Relaxed point defects in Y10Rh3Pd27 (I4/m)

Each is one defect in a periodic cell, named by the atoms that it adds and removes. Nearby atoms may have rearranged, and its site needn't be the most stable one. Unless it was free, the lattice is the bulk crystal's, which may come from another functional.

One interstitial C atom (CPd54Rh6Y20, net moment 3.4 μB), relaxed in r2SCAN with the lattice free:
81
Lattice="-6.4645 -6.4645 8.2012 -6.4645 6.4645 -8.2012 0 -25.8578 16.4023" pbc="T T T"
Pd -5.798 1.937 -4.088
Y -6.45 0.004 -2.041
Y -10.323 1.299 -2.048
Pd -3.853 1.293 -2.04
Pd -5.805 -4.522 0.005
Pd -9.696 -3.229 0.005
Pd -3.219 -3.215 0.005
Pd -7.1 -1.934 0.005
Rh -10.965 -0.647 0.005
Pd -4.503 -0.647 0.005
Pd -6.45 -6.46 2.061
Pd -10.323 -5.179 2.058
Y -3.866 -5.162 2.058
Y -7.748 -3.876 2.058
Pd -1.275 -3.863 2.05
Y -11.62 -2.587 2.058
Pd -5.17 -2.587 2.058
Pd -5.798 -10.992 4.098
Pd -9.682 -9.692 4.106
Pd -7.095 -8.4 4.12
Pd -10.982 -7.112 4.098
Pd -4.511 -7.105 4.12
Pd -8.39 -5.815 4.12
Pd -1.918 -5.808 4.098
Pd -5.806 -4.521 4.12
Y -6.45 -12.925 6.16
Y -10.33 -11.627 6.154
Pd -3.859 -11.644 6.153
Pd -7.739 -10.327 6.161
Y -1.284 -10.34 6.154
Pd -11.634 -9.052 6.153
Y -5.156 -9.052 6.153
Y -9.042 -7.754 6.153
Pd -2.583 -7.749 6.161
Rh -6.45 -6.46 6.151
Rh -5.798 -17.439 8.206
Pd -9.669 -16.156 8.206
Pd -7.101 -14.872 8.206
Pd -10.977 -13.57 8.206
Pd -4.512 -13.574 8.206
Pd -8.388 -12.275 8.206
Pd -1.924 -12.279 8.206
Pd -5.799 -10.977 8.206
Rh -7.102 -8.41 8.206
Rh -6.45 -19.389 10.261
Pd -10.317 -18.1 10.251
Y -3.858 -18.095 10.259
Y -7.745 -16.797 10.259
Pd -1.267 -16.797 10.259
Y -11.617 -15.509 10.259
Pd -5.161 -15.522 10.251
Pd -9.042 -14.205 10.259
Y -2.57 -14.222 10.259
Y -6.45 -12.925 10.253
Pd -9.682 -22.621 12.307
Pd -7.095 -21.329 12.292
Pd -10.982 -20.041 12.315
Pd -4.511 -20.034 12.292
Pd -8.39 -18.744 12.292
Pd -1.918 -18.737 12.315
Pd -5.806 -17.449 12.292
Pd -9.682 -16.157 12.307
Pd -7.102 -14.857 12.315
Pd -7.731 -23.262 14.354
Y -1.28 -23.262 14.354
Pd -11.626 -21.986 14.362
Y -5.152 -21.973 14.355
Y -9.035 -20.687 14.355
Pd -2.577 -20.67 14.354
Pd -6.45 -19.389 14.351
C -12.915 -25.853 16.407
Pd -8.398 -25.202 16.407
Rh -1.936 -25.202 16.407
Pd -5.801 -23.915 16.407
Pd -9.682 -22.634 16.407
Pd -7.096 -21.327 16.407
Pd -9.048 -27.143 18.453
Y -2.578 -27.148 18.46
Y -6.45 -25.853 18.454
Pd -9.682 -29.086 20.508
Pd -7.102 -27.786 20.5
